Relaxed crystal structures

Sr3MgNb2O9 (P-3m1), relaxed in r2SCAN:
{"group": "P-3m1", "cell": {"a": 5.659, "c": 6.949}, "sites": [["Sr", "1a", 0, 0, 0], ["Sr", "2d", "1/3", "2/3", 0.6675], ["Mg", "1b", 0, 0, 0.5], ["Nb", "2d", "1/3", "2/3", 0.1811], ["O", "3e", 0.5, 0, 0], ["O", "6i", 0.169, 0.831, 0.3283]]}

Pb3MgNb2O9 (P-3m1), relaxed in r2SCAN:
{"group": "P-3m1", "cell": {"a": 5.697, "c": 6.995}, "sites": [["Pb", "1a", 0, 0, 0], ["Pb", "2d", "1/3", "2/3", 0.6809], ["Mg", "1b", 0, 0, 0.5], ["Nb", "2d", "1/3", "2/3", 0.1849], ["O", "3e", 0.5, 0, 0], ["O", "6i", 0.1685, 0.8315, 0.3263]]}

Pb3MgNb2O9 (Cmmm), relaxed in r2SCAN:
{"group": "Cmmm", "cell": {"a": 17.177, "b": 5.703, "c": 4.025}, "sites": [["Pb", "2c", 0.5, 0, 0.5], ["Pb", "4h", 0.1406, 0, 0.5], ["Mg", "2a", 0, 0, 0], ["Nb", "4g", 0.3315, 0, 0], ["O", "2d", 0, 0, 0.5], ["O", "4h", 0.3347, 0, 0.5], ["O", "4e", 0.25, 0.25, 0], ["O", "8p", 0.0878, 0.2566, 0]]}

Pb3MgNb2O9 (C2/m), relaxed in r2SCAN:
{"group": "C2/m", "cell": {"a": 17.139, "b": 5.684, "c": 4.081, "beta": 91.02}, "sites": [["Pb", "2a", 0, 0, 0], ["Pb", "4i", 0.3595, 0, 0.9554], ["Mg", "2d", 0, 0.5, 0.5], ["Nb", "4i", 0.1686, 0, 0.536], ["O", "2b", 0, 0.5, 0], ["O", "4f", 0.25, 0.25, 0.5], ["O", "4i", 0.1649, 0, 0.9977], ["O", "8j", 0.0879, 0.2428, 0.4841]]}

Bi4MgNb2O12 (Fmm2), relaxed in r2SCAN:
{"group": "Fmm2", "cell": {"a": 32.734, "b": 5.621, "c": 5.788}, "sites": [["Bi", "8d", 0.0533, 0, 0.07], ["Bi", "8d", 0.2124, 0, 0.0953], ["Mg", "4a", 0, 0, 0.486], ["Nb", "8d", 0.3754, 0, -0.0007], ["O", "8c", 0, 0.2245, 0.19], ["O", "8b", 0.25, 0.25, 0.2757], ["O", "8d", 0.4383, 0, 0.9334], ["O", "8d", 0.3191, 0, 0.9439], ["O", "16e", 0.1185, 0.2442, 0.2026]]}

Bi4MgNb2O12 (I4/mmm), relaxed in r2SCAN:
{"group": "I4/mmm", "cell": {"a": 3.863, "c": 33.028}, "sites": [["Bi", "4e", 0, 0, 0.0519], ["Bi", "4e", 0, 0, 0.2124], ["Mg", "2b", 0, 0, 0.5], ["Nb", "4e", 0, 0, 0.3732], ["O", "4c", 0, 0.5, 0], ["O", "4d", 0, 0.5, 0.25], ["O", "4e", 0, 0, 0.4382], ["O", "4e", 0, 0, 0.3162], ["O", "8g", 0, 0.5, 0.1191]]}
